Relaxed crystal structures

Rb2PdTe2 (Immm), relaxed in r2SCAN+rVV10:
{"group": "Immm", "cell": {"a": 4.028, "b": 8.083, "c": 10.614}, "sites": [["Rb", "4i", 0, 0, 0.3013], ["Pd", "2b", 0, 0.5, 0.5], ["Te", "4g", 0, 0.2155, 0]]}

PdSnTe (Pca21), relaxed in r2SCAN+rVV10:
{"group": "Pca2_1", "cell": {"a": 6.537, "b": 6.549, "c": 6.523}, "sites": [["Pd", "4a", 1.0047, 0.2467, 0], ["Sn", "4a", 0.6281, 0.8804, 0.6294], ["Te", "4a", 0.3718, 0.6285, 0.3737]]}

Li2PdTe (F-43m), relaxed in r2SCAN+rVV10:
{"group": "F-43m", "cell": {"a": 6.409}, "sites": [["Li", "4b", 0.5, 0.5, 0.5], ["Li", "4d", 0.75, 0.75, 0.75], ["Pd", "4c", 0.25, 0.25, 0.25], ["Te", "4a", 0, 0, 0]]}

Li2PdTe (P63/mmc), relaxed in r2SCAN+rVV10:
{"group": "P6_3/mmc", "cell": {"a": 4.568, "c": 8.165}, "sites": [["Li", "4f", "1/3", "2/3", 0.5902], ["Pd", "2b", 0, 0, 0.25], ["Te", "2c", "1/3", "2/3", 0.25]]}

Pd2HfTe2 (I-42d), relaxed in r2SCAN+rVV10:
{"group": "I-42d", "cell": {"a": 6.293, "c": 12.327}, "sites": [["Hf", "4a", 0, 0, 0], ["Pd", "8d", 0.2313, 0.25, 0.125], ["Te", "8c", 0, 0, 0.2581]]}

PdSiTe (Pca21), relaxed in r2SCAN+rVV10:
{"group": "Pca2_1", "cell": {"a": 6.187, "b": 6.29, "c": 6.165}, "sites": [["Pd", "4a", 0.0236, 0.2212, 0.995], ["Si", "4a", 0.6199, 0.8845, 0.6244], ["Te", "4a", 0.3795, 0.64, 0.3845]]}

Ba2PdTe (R-3m), relaxed in r2SCAN+rVV10:
{"group": "R-3m", "cell": {"a": 4.757, "c": 23.494}, "sites": [["Ba", "6c", 0, 0, 0.2562], ["Pd", "3a", 0, 0, 0], ["Te", "3b", 0, 0, 0.5]]}

Y2PdTe2 (P-3m1), relaxed in r2SCAN+rVV10:
{"group": "P-3m1", "cell": {"a": 4.329, "c": 9.837}, "sites": [["Pd", "1a", 0, 0, 0], ["Y", "2d", "1/3", "2/3", 0.1664], ["Te", "2d", "2/3", "1/3", 0.3292]]}

Y2PdTe2 (P-4m2), relaxed in r2SCAN+rVV10:
{"group": "P-4m2", "cell": {"a": 4.314, "c": 6.901}, "sites": [["Pd", "1a", 0, 0, 0], ["Y", "2g", 0, 0.5, 0.3191], ["Te", "2g", 0, 0.5, 0.7631]]}

Ca2PdTe (R-3m), relaxed in r2SCAN+rVV10:
{"group": "R-3m", "cell": {"a": 4.306, "c": 21.229}, "sites": [["Ca", "6c", 0, 0, 0.2555], ["Pd", "3a", 0, 0, 0], ["Te", "3b", 0, 0, 0.5]]}

Ba2PdTe (R-3m), relaxed in HSE06:
{"group": "R-3m", "cell": {"a": 4.811, "c": 23.783}, "sites": [["Ba", "6c", 0, 0, 0.2548], ["Pd", "3a", 0, 0, 0], ["Te", "3b", 0, 0, 0.5]]}

Ba4PdTe3 (Im-3m), relaxed in r2SCAN+rVV10:
{"group": "Im-3m", "cell": {"a": 8.272}, "sites": [["Pd", "2a", 0, 0, 0], ["Te", "6b", 0, 0.5, 0.5], ["Ba", "8c", 0.25, 0.25, 0.25]]}
